Relaxed crystal structures

TaFeAl (Cmcm), relaxed in r2SCAN:
{"group": "Cmcm", "cell": {"a": 5.007, "b": 8.575, "c": 8.019}, "sites": [["Ta", "8f", 0, 0.333, 0.0622], ["Fe", "4a", 0, 0, 0], ["Fe", "4c", 0, 0.8359, 0.25], ["Al", "8g", 0.2529, 0.0872, 0.25]]}

TaFeAl (Imma), relaxed in r2SCAN:
{"group": "Imma", "cell": {"a": 5.021, "b": 4.888, "c": 6.99}, "sites": [["Ta", "4e", 0, 0.25, 0.6235], ["Fe", "4a", 0, 0, 0], ["Al", "4c", 0.25, 0.25, 0.25]]}

HfFeAl (Imma), relaxed in r2SCAN:
{"group": "Imma", "cell": {"a": 5.175, "b": 5.082, "c": 7.14}, "sites": [["Hf", "4e", 0, 0.25, 0.6305], ["Fe", "4a", 0, 0, 0], ["Al", "4c", 0.25, 0.25, 0.25]]}

HfFeAl (P-62m), relaxed in r2SCAN:
{"group": "P-62m", "cell": {"a": 6.938, "c": 3.423}, "sites": [["Hf", "3g", 0.595, 0, 0.5], ["Al", "3f", 0.2541, 0, 0], ["Fe", "2c", "1/3", "2/3", 0], ["Fe", "1b", 0, 0, 0.5]]}
